Relaxed structures: Co3PdN

One point defect at a time was put into Co3PdN: N vacancy; Pd vacancy. The perfect cell has 40 atoms. Its lattice was held, and the atoms relaxed.

Co3PdN (Pm-3m), spin-polarized, relaxed in PBEsol:
{"group": "Pm-3m", "cell": {"a": 3.742}, "sites": [["Co", "3c", 0, 0.5, 0.5], ["N", "1b", 0.5, 0.5, 0.5], ["Pd", "1a", 0, 0, 0]]}

A neutral N vacancy in Co3PdN (Pm-3m), 40-atom cell, spin-polarized, relaxed in r2SCAN:
{"group": "Pm-3m", "cell": {"a": 7.58}, "sites": [["Co", "6e", 0, 0, 0.233], ["Co", "6f", 0.2502, 0.5, 0.5], ["Co", "12h", 0, 0.2491, 0.5], ["N", "1b", 0.5, 0.5, 0.5], ["N", "3c", 0, 0.5, 0.5], ["N", "3d", 0, 0, 0.5], ["Pd", "8g", 0.2476, 0.2476, 0.2476]]}

A neutral N vacancy in Co3PdN (Pm-3m), 40-atom cell, spin-polarized, relaxed in PBEsol:
{"group": "Pm-3m", "cell": {"a": 7.484}, "sites": [["Co", "6e", 0, 0, 0.2352], ["Co", "6f", 0.2496, 0.5, 0.5], ["Co", "12h", 0, 0.2492, 0.5], ["N", "1b", 0.5, 0.5, 0.5], ["N", "3c", 0, 0.5, 0.5], ["N", "3d", 0, 0, 0.5], ["Pd", "8g", 0.2478, 0.2478, 0.2478]]}

A neutral Pd vacancy in Co3PdN (Pm-3m), 40-atom cell, spin-polarized, relaxed in r2SCAN:
{"group": "Pm-3m", "cell": {"a": 7.58}, "sites": [["Co", "12i", 0, 0.2498, 0.2498], ["Co", "12j", 0.2504, 0.2504, 0.5], ["N", "8g", 0.2482, 0.2482, 0.2482], ["Pd", "1b", 0.5, 0.5, 0.5], ["Pd", "3c", 0, 0.5, 0.5], ["Pd", "3d", 0, 0, 0.5]]}

A neutral Pd vacancy in Co3PdN (Pm-3m), 40-atom cell, spin-polarized, relaxed in PBEsol:
{"group": "Pm-3m", "cell": {"a": 7.484}, "sites": [["Co", "12i", 0, 0.2479, 0.2479], ["Co", "12j", 0.2505, 0.2505, 0.5], ["N", "8g", 0.2487, 0.2487, 0.2487], ["Pd", "1b", 0.5, 0.5, 0.5], ["Pd", "3c", 0, 0.5, 0.5], ["Pd", "3d", 0, 0, 0.5]]}
